Relaxed structures from a DFT study of interstitial F at the C core of the basal 90° Shockley partial in SiC (P63mc)

They can include metastable forms and reference structures, such as a clean host or a free molecule. Learned potentials proposed many of the starting structures, and made any amorphous part.

The defect in the dipole's cell (C448FSi448, charge -1), relaxed in r2SCAN:
897
Lattice="19.5304 -20.1947 -1.4829 17.7455 20.1947 1.5496 0 0 12.3107" pbc="T T T"
C 6.969 -3.031 -0.158
Si 6.92 -4.874 -0.061
C 19.1 -17.976 -0.008
Si 20.904 -17.358 -0.002
C 20.989 -15.459 0.013
C 15.692 -15.424 -0.003
Si 17.467 -14.804 0.007
Si 22.786 -14.836 0.016
C 17.502 -12.909 0.022
C 22.819 -12.926 0.034
Si 15.739 -12.274 0.019
Si 21.047 -12.293 0.032
Si 26.395 -12.318 0.046
C 10.43 -10.409 0.019
C 15.736 -10.394 0.031
C 21.054 -10.395 0.044
Si 13.963 -9.772 0.028
Si 19.275 -9.763 0.041
C 8.645 -7.946 0.001
C 13.94 -7.894 0.04
Si 10.411 -7.33 0.03
Si 15.696 -7.256 0.049
C 10.395 -5.474 0.048
C 31.806 -5.317 0.035
Si 28.177 -4.576 0.04
C 33.725 -2.813 0.009
C 28.167 -2.602 0.006
Si 5.254 -2.38 -0.026
Si 31.961 -2.15 -0.012
C 26.402 -10.397 0.054
Si 24.622 -9.752 0.053
C 19.251 -7.866 0.055
C 24.616 -7.833 0.065
C 29.971 -7.823 0.054
Si 21.023 -7.235 0.063
Si 26.399 -7.18 0.067
C 15.645 -5.373 0.068
C 20.97 -5.342 0.081
C 26.382 -5.257 0.081
Si 12.122 -4.788 0.056
Si 17.393 -4.728 0.077
Si 22.739 -4.696 0.091
C 12.058 -2.9 0.085
C 17.284 -2.836 0.098
C 22.624 -2.802 0.12
Si 10.288 -2.301 0.066
Si 15.489 -2.216 0.099
Si 20.798 -2.19 0.11
Si 26.226 -2.077 0.133
C 15.284 -0.331 0.125
C 20.585 -0.306 0.128
Si 18.781 0.321 0.112
C 5.571 -0.59 0.229
C 10.049 -0.419 0.163
Si 13.463 0.287 0.15
Si 24.052 0.367 0.191
C 25.845 -0.221 0.3
C 7.135 -0.53 0.932
C 29.619 -0.194 1.31
Si 7.687 -2.344 1.391
Si 31.409 0.387 1.436
Si 6.843 2.743 1.428
Si 18.247 -17.338 1.532
C 18.332 -15.444 1.545
Si 14.837 -14.775 1.538
Si 7.763 -7.338 1.533
C 7.761 -5.481 1.509
C 4.369 -2.966 1.516
C 30.993 -2.759 1.54
Si 2.669 -2.247 1.496
Si 34.658 -2.188 1.543
Si 29.206 -2.051 1.506
C 2.83 -0.347 1.494
C 34.867 -0.295 1.508
Si 4.618 0.242 1.534
Si 36.672 0.326 1.529
C 4.95 2.144 1.469
C 31.587 2.276 1.508
Si 33.362 2.882 1.527
Si 28.17 3.023 1.529
C 6.84 4.669 1.49
C 28.183 4.871 1.543
Si 8.647 5.294 1.546
Si 29.953 5.455 1.544
C 8.646 7.227 1.55
Si 10.432 10.441 1.545
C 15.794 12.306 1.536
C 21.092 12.268 1.543
Si 17.577 12.923 1.537
Si 22.864 12.873 1.541
Si 12.239 12.975 1.533
C 22.889 14.74 1.524
C 17.63 14.813 1.521
Si 19.421 15.434 1.52
Si 14.092 15.484 1.514
C 19.531 17.327 1.5
Si 17.797 17.987 1.495
C 23.665 -15.48 1.551
Si 20.117 -14.82 1.553
C 25.495 -12.95 1.578
C 14.859 -12.891 1.555
C 20.155 -12.918 1.568
Si 13.094 -12.266 1.552
Si 18.387 -12.286 1.564
Si 23.718 -12.303 1.576
C 13.087 -10.399 1.563
C 18.39 -10.396 1.577
C 23.728 -10.394 1.588
Si 11.312 -9.793 1.559
Si 16.615 -9.764 1.573
Si 21.945 -9.76 1.587
Si 27.293 -9.749 1.596
C 11.297 -7.929 1.563
C 16.589 -7.874 1.586
C 21.929 -7.854 1.6
C 27.296 -7.819 1.603
Si 13.048 -7.281 1.576
Si 18.353 -7.244 1.595
Si 23.708 -7.214 1.607
Si 29.078 -7.171 1.592
C 13.009 -5.406 1.591
C 18.296 -5.356 1.613
C 23.666 -5.313 1.625
C 29.089 -5.236 1.581
Si 9.498 -4.828 1.56
Si 14.745 -4.744 1.606
Si 20.055 -4.716 1.623
Si 30.92 -4.66 1.57
Si 25.445 -4.648 1.631
C 9.454 -2.936 1.584
C 14.644 -2.852 1.629
C 19.939 -2.823 1.645
Si 12.853 -2.243 1.633
Si 18.131 -2.202 1.639
C 10.555 2.132 1.623
C 15.954 2.204 1.628
C 21.259 2.227 1.637
C 26.435 2.39 1.638
Si 12.335 2.785 1.626
Si 17.714 2.837 1.625
Si 22.995 2.875 1.64
C 12.264 4.689 1.589
C 17.628 4.725 1.602
C 22.93 4.758 1.608
Si 14.04 5.339 1.593
Si 19.39 5.362 1.602
Si 24.671 5.431 1.595
C 14.005 7.246 1.573
C 19.347 7.253 1.581
C 24.649 7.3 1.576
C 29.957 7.324 1.56
Si 12.217 7.874 1.566
Si 17.565 7.876 1.576
Si 22.874 7.891 1.578
Si 28.184 7.928 1.562
C 12.212 9.786 1.552
C 17.551 9.765 1.558
C 22.858 9.761 1.563
Si 15.777 10.406 1.553
Si 21.088 10.387 1.559
Si 26.398 10.387 1.563
C 25.353 -2.747 1.668
Si 23.49 -2.159 1.664
C 12.573 -0.364 1.704
C 17.934 -0.317 1.652
C 23.226 -0.281 1.716
Si 10.685 0.23 1.747
Si 16.122 0.311 1.657
Si 21.427 0.336 1.672
Si 26.628 0.544 1.883
Si 7.164 0.209 2.736
Si 28.833 0.55 2.813
Si 6.898 -4.86 3.038
C 6.932 -3.003 2.984
Si 5.245 -2.288 3.04
C 32.23 -0.263 2.99
Si 2.015 0.308 3.031
Si 34.029 0.347 3.042
C 7.649 2.087 2.98
C 2.236 2.201 3.021
C 29.011 2.397 3.047
Si 4.065 2.812 3.012
Si 5.942 5.321 3.033
C 16.878 17.356 3.039
C 19.1 -17.974 3.073
Si 20.905 -17.353 3.081
C 20.989 -15.457 3.091
C 15.692 -15.424 3.075
Si 17.468 -14.804 3.086
Si 22.785 -14.837 3.096
C 17.502 -12.909 3.1
C 22.82 -12.928 3.111
Si 15.739 -12.274 3.096
Si 21.047 -12.294 3.11
Si 26.393 -12.32 3.124
C 10.429 -10.408 3.094
C 15.736 -10.394 3.108
C 21.055 -10.395 3.122
C 26.402 -10.399 3.131
Si 13.963 -9.771 3.103
Si 19.275 -9.763 3.119
Si 24.622 -9.753 3.131
C 8.643 -7.943 3.075
C 13.938 -7.892 3.112
C 19.252 -7.866 3.132
C 24.616 -7.834 3.143
C 29.971 -7.824 3.132
Si 10.406 -7.322 3.09
Si 15.695 -7.255 3.124
Si 21.024 -7.234 3.14
Si 26.399 -7.18 3.145
C 10.385 -5.46 3.093
C 15.642 -5.371 3.141
C 31.806 -5.317 3.113
Si 12.12 -4.793 3.128
Si 28.177 -4.576 3.117
C 33.725 -2.813 3.088
C 28.167 -2.602 3.084
Si 31.96 -2.15 3.067
C 5.406 -0.388 3.074
C 34.204 2.238 3.066
Si 9.537 2.675 3.114
Si 30.77 2.945 3.054
C 9.53 4.621 3.104
C 14.951 4.712 3.136
C 20.286 4.734 3.145
C 25.552 4.832 3.135
C 30.816 4.819 3.079
Si 11.327 5.295 3.117
Si 16.721 5.352 3.137
Si 22.039 5.379 3.142
Si 27.306 5.469 3.092
C 11.317 7.222 3.102
C 16.68 7.25 3.117
C 22.002 7.263 3.121
C 27.3 7.329 3.099
Si 9.536 7.866 3.091
Si 14.893 7.873 3.111
Si 20.225 7.877 3.117
Si 25.524 7.915 3.111
C 9.54 9.791 3.083
C 14.885 9.772 3.095
C 20.207 9.758 3.101
C 25.513 9.774 3.103
Si 13.107 10.419 3.089
Si 18.436 10.394 3.095
Si 23.739 10.383 3.099
C 13.123 12.33 3.075
C 18.445 12.285 3.079
C 23.737 12.254 3.085
Si 14.915 12.942 3.073
Si 20.22 12.897 3.079
C 14.966 14.838 3.057
C 20.259 14.773 3.065
Si 22.036 15.368 3.074
Si 16.767 15.459 3.057
C 20.97 -5.342 3.158
C 26.382 -5.258 3.159
Si 17.39 -4.727 3.152
Si 22.739 -4.696 3.169
C 12.047 -2.91 3.155
C 17.277 -2.834 3.172
C 22.625 -2.802 3.198
Si 10.272 -2.351 3.164
Si 15.477 -2.215 3.17
Si 20.798 -2.19 3.187
Si 26.227 -2.077 3.21
C 15.258 -0.33 3.195
C 20.587 -0.306 3.205
Si 13.421 0.283 3.224
Si 18.782 0.321 3.189
C 13.266 2.177 3.171
C 18.618 2.213 3.167
C 23.874 2.258 3.186
Si 15.035 2.819 3.163
Si 20.368 2.849 3.17
Si 25.576 2.97 3.174
Si 24.054 0.368 3.269
C 9.831 -0.523 3.407
C 25.846 -0.221 3.378
C 8.23 -0.559 4.036
C 29.619 -0.194 4.388
Si 7.85 -2.387 4.471
Si 31.409 0.387 4.515
Si 6.764 2.765 4.526
Si 18.249 -17.337 4.613
C 23.66 -15.474 4.638
C 18.333 -15.444 4.624
Si 14.837 -14.774 4.616
Si 20.119 -14.82 4.634
C 14.858 -12.891 4.632
C 20.156 -12.918 4.646
Si 13.093 -12.265 4.629
Si 18.388 -12.286 4.642
C 13.086 -10.397 4.639
Si 11.311 -9.791 4.632
C 11.293 -7.925 4.631
Si 7.761 -7.345 4.611
Si 13.048 -7.286 4.649
C 7.767 -5.491 4.587
Si 9.526 -4.891 4.647
Si 30.919 -4.66 4.648
C 4.386 -2.906 4.583
C 30.993 -2.759 4.618
Si 2.671 -2.228 4.58
Si 34.655 -2.188 4.625
Si 29.206 -2.05 4.584
C 2.849 -0.33 4.577
C 34.86 -0.294 4.593
Si 4.653 0.29 4.579
Si 36.661 0.328 4.621
C 4.915 2.181 4.564
C 31.587 2.276 4.586
Si 33.363 2.881 4.606
Si 28.17 3.023 4.606
C 6.82 4.676 4.577
C 28.183 4.871 4.621
Si 8.63 5.281 4.629
Si 29.953 5.455 4.621
C 8.642 7.218 4.628
C 13.999 7.24 4.65
C 29.957 7.324 4.637
Si 12.209 7.863 4.641
Si 28.183 7.928 4.638
C 12.209 9.778 4.627
C 17.551 9.764 4.637
C 22.858 9.761 4.641
Si 10.431 10.438 4.621
Si 15.777 10.404 4.631
Si 21.087 10.386 4.637
Si 26.398 10.388 4.639
C 15.793 12.305 4.615
C 21.09 12.266 4.622
Si 17.576 12.923 4.615
Si 22.863 12.867 4.624
Si 12.239 12.975 4.61
C 22.885 14.729 4.613
C 17.626 14.813 4.601
Si 19.415 15.434 4.602
Si 14.091 15.483 4.593
C 19.518 17.329 4.591
Si 17.784 17.987 4.581
C 17.962 19.883 4.567
C 25.493 -12.946 4.659
Si 23.717 -12.302 4.655
C 18.39 -10.396 4.654
C 23.727 -10.393 4.666
Si 16.615 -9.764 4.65
Si 21.945 -9.76 4.664
Si 27.293 -9.751 4.674
C 16.588 -7.874 4.662
C 21.929 -7.854 4.678
C 27.295 -7.82 4.681
Si 18.352 -7.244 4.671
Si 23.708 -7.214 4.684
Si 29.078 -7.171 4.669
C 13.009 -5.412 4.663
C 18.296 -5.356 4.688
C 23.666 -5.313 4.702
C 29.089 -5.236 4.658
Si 14.745 -4.747 4.68
Si 20.055 -4.716 4.699
Si 25.445 -4.648 4.708
C 9.535 -3.058 4.686
C 14.642 -2.855 4.702
C 19.938 -2.823 4.72
C 25.353 -2.748 4.745
Si 12.85 -2.254 4.707
Si 18.129 -2.202 4.712
Si 23.491 -2.159 4.742
C 17.931 -0.317 4.724
Si 16.115 0.309 4.724
Si 21.429 0.336 4.748
C 10.513 2.093 4.69
C 15.955 2.202 4.703
C 21.26 2.227 4.714
C 26.435 2.39 4.715
Si 12.31 2.77 4.693
Si 17.714 2.835 4.701
Si 22.996 2.875 4.718
C 12.246 4.674 4.664
C 17.627 4.724 4.679
C 22.93 4.758 4.685
Si 14.029 5.331 4.667
Si 19.389 5.362 4.679
Si 24.671 5.431 4.672
C 19.346 7.253 4.659
C 24.649 7.3 4.653
Si 17.565 7.875 4.654
Si 22.874 7.891 4.656
C 12.56 -0.373 4.78
C 23.227 -0.281 4.793
Si 10.674 0.195 4.874
Si 26.627 0.545 4.961
Si 7.453 0.21 5.792
Si 28.832 0.55 5.89
C 5.585 -0.369 6.032
C 7.682 2.105 6.037
Si 6.923 -4.849 6.113
C 6.996 -2.976 6.05
Si 5.309 -2.263 6.088
Si 31.96 -2.15 6.146
C 32.23 -0.263 6.071
Si 2.035 0.313 6.114
Si 34.029 0.348 6.126
C 2.234 2.207 6.107
C 34.205 2.239 6.146
C 29.011 2.397 6.125
Si 4.055 2.822 6.11
Si 30.77 2.946 6.131
Si 5.935 5.33 6.122
C 14.964 14.838 6.136
C 20.269 14.789 6.144
Si 22.046 15.401 6.144
Si 16.765 15.459 6.138
C 16.874 17.356 6.123
C 19.103 -17.974 6.155
Si 20.908 -17.356 6.168
C 20.99 -15.458 6.174
C 15.692 -15.423 6.153
Si 17.468 -14.803 6.164
Si 22.788 -14.837 6.182
C 17.502 -12.909 6.178
C 22.82 -12.927 6.192
Si 15.74 -12.274 6.174
Si 21.048 -12.293 6.189
Si 26.394 -12.32 6.205
C 10.431 -10.408 6.171
C 15.736 -10.394 6.185
C 21.054 -10.395 6.2
C 26.402 -10.398 6.21
Si 13.963 -9.773 6.18
Si 19.275 -9.763 6.197
Si 24.622 -9.753 6.209
C 8.645 -7.949 6.153
C 13.938 -7.895 6.188
C 19.251 -7.866 6.209
C 24.616 -7.834 6.221
C 29.971 -7.824 6.209
Si 10.414 -7.344 6.174
Si 15.694 -7.256 6.2
Si 21.023 -7.235 6.218
Si 26.399 -7.18 6.223
C 10.403 -5.495 6.184
C 15.643 -5.374 6.216
C 20.969 -5.342 6.235
C 26.382 -5.258 6.236
C 31.806 -5.317 6.19
Si 12.133 -4.812 6.209
Si 17.392 -4.728 6.228
Si 22.739 -4.696 6.246
Si 28.177 -4.576 6.195
C 12.081 -2.93 6.242
C 17.281 -2.836 6.246
C 33.724 -2.813 6.168
C 28.167 -2.602 6.161
Si 15.483 -2.218 6.243
C 13.261 2.171 6.237
C 18.62 2.213 6.242
Si 9.55 2.686 6.192
Si 15.032 2.817 6.233
Si 20.369 2.849 6.247
C 9.535 4.625 6.183
C 14.948 4.71 6.211
C 20.287 4.734 6.222
C 25.552 4.832 6.213
C 30.815 4.819 6.156
Si 11.327 5.295 6.196
Si 16.72 5.351 6.212
Si 22.039 5.379 6.219
Si 27.306 5.469 6.17
C 11.317 7.221 6.181
C 16.678 7.249 6.194
C 22.002 7.263 6.198
C 27.3 7.33 6.176
Si 9.535 7.864 6.168
Si 14.891 7.871 6.187
Si 20.225 7.878 6.195
Si 25.525 7.914 6.188
C 9.54 9.789 6.16
C 14.884 9.771 6.171
C 20.208 9.759 6.179
C 25.514 9.773 6.179
Si 13.106 10.416 6.164
Si 18.438 10.397 6.173
Si 23.739 10.381 6.178
C 23.738 12.249 6.164
C 13.123 12.328 6.151
C 18.45 12.29 6.157
Si 14.915 12.942 6.15
Si 20.226 12.905 6.157
C 22.624 -2.802 6.275
Si 10.314 -2.397 6.255
Si 20.798 -2.19 6.263
Si 26.227 -2.077 6.288
C 15.266 -0.333 6.264
C 20.588 -0.306 6.28
Si 13.434 0.277 6.292
Si 18.784 0.321 6.261
Si 24.053 0.367 6.347
C 23.874 2.258 6.264
Si 25.576 2.971 6.252
C 9.904 -0.565 6.518
C 25.846 -0.221 6.456
C 8.327 -0.554 7.187
C 29.617 -0.194 7.466
C 4.422 -2.896 7.634
Si 7.891 -2.379 7.566
Si 2.702 -2.224 7.647
C 2.923 -0.33 7.628
Si 4.76 0.276 7.607
Si 31.407 0.387 7.593
C 4.947 2.174 7.637
Si 6.793 2.767 7.605
C 17.975 19.885 7.648
Si 18.247 -17.335 7.69
C 18.331 -15.442 7.702
Si 14.837 -14.774 7.693
Si 20.118 -14.819 7.712
C 25.497 -12.952 7.739
C 14.859 -12.891 7.71
C 20.155 -12.917 7.724
Si 13.095 -12.267 7.707
Si 18.387 -12.286 7.72
Si 23.72 -12.304 7.734
C 13.089 -10.4 7.717
C 18.39 -10.396 7.732
C 23.729 -10.394 7.745
Si 11.313 -9.799 7.713
Si 16.614 -9.764 7.728
Si 21.946 -9.76 7.742
C 11.3 -7.937 7.715
C 16.587 -7.874 7.74
Si 7.764 -7.347 7.687
Si 13.053 -7.294 7.729
Si 18.352 -7.245 7.749
Si 29.078 -7.171 7.747
C 7.775 -5.493 7.664
C 13.02 -5.425 7.743
C 29.089 -5.236 7.736
Si 9.538 -4.909 7.729
Si 30.919 -4.66 7.726
C 30.991 -2.759 7.696
Si 34.659 -2.187 7.704
Si 29.205 -2.05 7.662
C 34.871 -0.293 7.674
Si 36.68 0.329 7.705
C 31.586 2.276 7.664
Si 33.362 2.883 7.684
Si 28.17 3.023 7.684
C 6.829 4.679 7.653
C 12.253 4.676 7.74
C 28.183 4.871 7.698
Si 8.637 5.287 7.709
Si 14.034 5.333 7.744
Si 24.671 5.431 7.75
Si 29.953 5.455 7.699
C 8.644 7.222 7.706
C 14.001 7.241 7.727
C 19.347 7.253 7.736
C 24.649 7.3 7.731
C 29.958 7.324 7.715
Si 12.211 7.866 7.718
Si 17.566 7.877 7.73
Si 22.874 7.891 7.734
Si 28.184 7.928 7.715
C 12.21 9.781 7.704
C 17.552 9.767 7.714
C 22.858 9.76 7.719
Si 10.432 10.439 7.698
Si 15.778 10.406 7.707
Si 21.09 10.39 7.715
Si 26.398 10.384 7.716
C 15.795 12.307 7.692
C 21.096 12.274 7.698
Si 17.579 12.926 7.693
Si 22.869 12.879 7.698
Si 12.239 12.975 7.687
C 17.63 14.817 7.679
C 22.9 14.75 7.68
Si 19.42 15.441 7.68
Si 14.091 15.484 7.671
C 19.525 17.335 7.67
Si 17.789 17.99 7.662
Si 27.294 -9.749 7.751
C 21.929 -7.854 7.755
C 27.295 -7.819 7.758
Si 23.707 -7.214 7.762
C 18.295 -5.357 7.766
C 23.665 -5.313 7.78
Si 14.753 -4.752 7.759
Si 20.055 -4.717 7.777
Si 25.445 -4.648 7.786
C 9.563 -3.081 7.773
C 14.665 -2.861 7.781
C 19.94 -2.824 7.797
C 25.352 -2.747 7.823
Si 12.882 -2.262 7.788
Si 18.132 -2.204 7.788
Si 23.49 -2.159 7.819
C 17.94 -0.319 7.797
Si 16.132 0.308 7.793
Si 21.426 0.335 7.826
C 10.537 2.082 7.76
C 15.959 2.202 7.773
C 21.259 2.226 7.792
C 26.435 2.39 7.793
Si 12.323 2.77 7.765
Si 17.716 2.836 7.775
Si 22.995 2.875 7.796
C 17.629 4.725 7.755
C 22.93 4.758 7.763
Si 19.39 5.362 7.756
C 12.616 -0.378 7.855
C 23.225 -0.281 7.87
Si 10.75 0.172 7.96
Si 26.627 0.545 8.039
Si 7.549 0.215 8.89
Si 28.831 0.551 8.969
C 7.014 -2.978 9.123
C 5.633 -0.402 9.084
C 32.229 -0.262 9.146
C 7.734 2.13 9.1
C 19.104 -17.974 9.226
Si 20.91 -17.358 9.237
C 20.991 -15.459 9.248
C 15.691 -15.423 9.231
Si 17.467 -14.803 9.241
C 8.649 -7.954 9.228
Si 6.934 -4.85 9.192
C 33.724 -2.813 9.244
C 28.166 -2.601 9.239
Si 5.328 -2.268 9.157
Si 31.96 -2.15 9.223
Si 2.116 0.304 9.199
Si 34.028 0.349 9.2
C 2.253 2.2 9.185
C 34.203 2.24 9.222
C 29.011 2.397 9.202
Si 4.078 2.804 9.199
Si 30.769 2.946 9.209
C 4.142 4.712 9.199
C 30.815 4.819 9.234
Si 5.95 5.316 9.209
Si 27.306 5.47 9.247
Si 9.539 7.87 9.245
C 9.541 9.793 9.237
C 14.886 9.774 9.247
Si 13.108 10.42 9.24
C 13.124 12.331 9.228
C 18.453 12.293 9.234
C 23.739 12.252 9.239
Si 14.916 12.944 9.227
Si 20.23 12.911 9.234
C 14.967 14.839 9.213
C 20.279 14.795 9.219
Si 22.061 15.411 9.212
Si 16.768 15.461 9.215
C 16.879 17.358 9.201
Si 22.79 -14.841 9.255
C 17.501 -12.908 9.256
C 22.82 -12.929 9.268
Si 15.739 -12.274 9.252
Si 21.048 -12.294 9.266
Si 26.397 -12.317 9.281
C 10.432 -10.41 9.252
C 15.736 -10.394 9.264
C 21.055 -10.395 9.277
C 26.403 -10.396 9.287
Si 13.963 -9.773 9.261
Si 19.275 -9.763 9.274
Si 24.622 -9.752 9.286
C 13.938 -7.895 9.272
C 19.25 -7.866 9.287
C 24.616 -7.833 9.298
C 29.971 -7.822 9.287
Si 10.418 -7.348 9.255
Si 15.695 -7.257 9.281
Si 21.023 -7.235 9.296
Si 26.399 -7.18 9.3
C 10.413 -5.501 9.268
C 15.645 -5.375 9.298
C 20.969 -5.342 9.313
C 26.382 -5.257 9.314
C 31.806 -5.317 9.268
Si 12.148 -4.823 9.288
Si 17.394 -4.729 9.308
Si 22.738 -4.696 9.324
Si 28.177 -4.576 9.273
C 12.121 -2.953 9.319
C 17.288 -2.838 9.327
Si 10.368 -2.425 9.329
Si 15.495 -2.22 9.324
Si 20.797 -2.19 9.341
C 15.303 -0.334 9.336
Si 18.781 0.32 9.341
C 13.285 2.179 9.307
C 18.617 2.212 9.321
C 23.874 2.258 9.342
Si 9.582 2.705 9.258
Si 15.046 2.824 9.307
Si 20.367 2.848 9.325
Si 25.575 2.971 9.329
C 9.553 4.641 9.258
C 14.957 4.716 9.286
C 20.286 4.734 9.3
C 25.552 4.832 9.291
Si 11.34 5.307 9.273
Si 16.725 5.354 9.288
Si 22.039 5.379 9.297
C 11.323 7.23 9.259
C 16.682 7.252 9.271
C 22.002 7.263 9.276
C 27.301 7.33 9.254
Si 14.895 7.875 9.263
Si 20.225 7.879 9.272
Si 25.524 7.913 9.266
C 20.209 9.761 9.256
C 25.514 9.771 9.257
Si 18.439 10.399 9.25
Si 23.74 10.382 9.255
C 22.624 -2.802 9.353
Si 26.226 -2.077 9.366
C 20.585 -0.307 9.359
Si 13.497 0.284 9.354
Si 24.052 0.367 9.424
C 25.845 -0.221 9.534
C 10.046 -0.606 9.571
C 8.568 -0.559 10.185
C 29.617 -0.194 10.543
Si 7.91 -2.367 10.627
C 7.781 -5.509 10.734
C 4.411 -2.912 10.702
Si 2.707 -2.223 10.725
Si 29.205 -2.05 10.74
C 2.991 -0.342 10.74
C 34.872 -0.294 10.741
Si 31.407 0.387 10.67
C 4.953 2.191 10.736
C 31.586 2.276 10.741
Si 6.861 2.724 10.718
C 6.855 4.668 10.741
Si 14.091 15.484 10.748
C 19.541 17.339 10.738
Si 17.804 17.991 10.735
C 18.019 19.885 10.724
Si 18.247 -17.337 10.763
C 23.668 -15.479 10.793
C 18.331 -15.444 10.778
Si 14.836 -14.775 10.771
Si 20.117 -14.82 10.786
C 14.859 -12.891 10.788
C 20.155 -12.918 10.801
C 25.496 -12.949 10.813
Si 13.094 -12.266 10.785
Si 18.387 -12.286 10.797
Si 23.72 -12.303 10.81
C 13.087 -10.399 10.797
C 18.39 -10.396 10.81
C 23.728 -10.393 10.822
Si 11.312 -9.795 10.795
Si 16.615 -9.764 10.806
Si 21.945 -9.76 10.82
Si 27.294 -9.748 10.829
C 11.296 -7.93 10.802
C 16.588 -7.874 10.819
C 21.929 -7.854 10.833
C 27.296 -7.818 10.836
Si 7.767 -7.355 10.761
Si 13.051 -7.289 10.815
Si 18.352 -7.245 10.828
Si 23.707 -7.213 10.84
Si 29.078 -7.17 10.825
C 13.017 -5.418 10.835
C 18.296 -5.357 10.846
C 29.089 -5.235 10.814
Si 9.538 -4.904 10.808
Si 14.754 -4.751 10.842
Si 30.919 -4.66 10.803
C 9.568 -3.081 10.839
C 30.992 -2.759 10.773
Si 34.661 -2.187 10.776
Si 4.957 0.249 10.792
Si 36.681 0.327 10.765
C 10.586 2.123 10.82
Si 12.353 2.796 10.834
Si 33.361 2.883 10.761
Si 28.17 3.023 10.762
C 12.273 4.697 10.817
C 17.628 4.725 10.834
C 22.929 4.758 10.841
C 28.183 4.871 10.776
Si 8.652 5.299 10.786
Si 14.046 5.343 10.82
Si 19.39 5.362 10.834
Si 24.671 5.431 10.828
Si 29.953 5.454 10.777
C 8.649 7.232 10.782
C 14.008 7.249 10.804
C 19.347 7.254 10.814
C 24.649 7.3 10.809
C 29.958 7.324 10.793
Si 12.22 7.878 10.793
Si 17.566 7.878 10.808
Si 22.874 7.891 10.811
Si 28.185 7.927 10.795
C 12.213 9.788 10.78
C 17.552 9.767 10.791
C 22.858 9.76 10.796
Si 10.433 10.442 10.776
Si 15.778 10.407 10.785
Si 21.09 10.391 10.792
Si 26.399 10.381 10.793
C 15.796 12.308 10.769
C 21.097 12.275 10.775
Si 17.58 12.927 10.77
Si 22.871 12.881 10.773
Si 12.239 12.975 10.765
C 17.635 14.817 10.755
C 22.906 14.752 10.753
Si 19.426 15.444 10.754
C 23.665 -5.313 10.858
Si 20.055 -4.717 10.855
Si 25.445 -4.648 10.864
C 14.669 -2.861 10.866
C 19.94 -2.824 10.877
C 25.352 -2.747 10.901
Si 12.891 -2.257 10.866
Si 18.132 -2.204 10.87
Si 23.489 -2.159 10.897
C 12.708 -0.368 10.905
C 17.936 -0.318 10.882
C 23.225 -0.281 10.949
Si 16.127 0.309 10.883
Si 21.425 0.335 10.905
C 15.956 2.203 10.857
C 21.258 2.226 10.87
C 26.435 2.39 10.871
Si 17.715 2.836 10.856
Si 22.994 2.875 10.873
Si 10.913 0.219 10.965
F 6.746 0.624 10.969
Si 26.627 0.545 11.116
Si 8.284 0.24 11.978
Si 28.832 0.55 12.046
C 32.231 -0.263 12.222
Si 2.068 0.303 12.238
Si 34.031 0.348 12.273
C 2.241 2.199 12.258
C 7.928 2.192 12.251
C 34.204 2.239 12.298
C 29.011 2.397 12.28
Si 4.067 2.807 12.254
Si 30.77 2.946 12.287
C 9.597 4.699 12.334
C 30.815 4.819 12.312
Si 5.949 5.319 12.271
Si 11.365 5.338 12.349
Si 27.306 5.469 12.325
C 11.336 7.249 12.335
C 16.682 7.251 12.349
C 27.3 7.329 12.332
Si 9.543 7.871 12.323
Si 14.895 7.877 12.343
Si 20.225 7.879 12.35
Si 25.525 7.914 12.344
C 9.542 9.794 12.316
C 14.886 9.775 12.326
C 20.208 9.76 12.333
C 25.514 9.773 12.336
Si 13.108 10.42 12.32
Si 18.438 10.397 12.328
Si 23.739 10.382 12.332
C 13.124 12.331 12.307
C 18.451 12.29 12.311
C 23.738 12.251 12.316
Si 14.916 12.943 12.305
Si 20.228 12.906 12.311
C 14.967 14.838 12.29
C 20.274 14.788 12.294
Si 22.055 15.399 12.284
Si 16.769 15.46 12.29
C 16.881 17.356 12.272
C 13.27 2.182 12.4
C 18.617 2.213 12.401
C 23.874 2.258 12.419
Si 9.667 2.797 12.351
Si 15.039 2.823 12.393
Si 20.367 2.849 12.403
Si 25.576 2.97 12.407
C 14.955 4.716 12.368
C 20.286 4.734 12.378
C 25.552 4.832 12.368
Si 16.724 5.354 12.368
Si 22.039 5.379 12.375
C 22.002 7.263 12.354
C 17.991 19.882 13.785
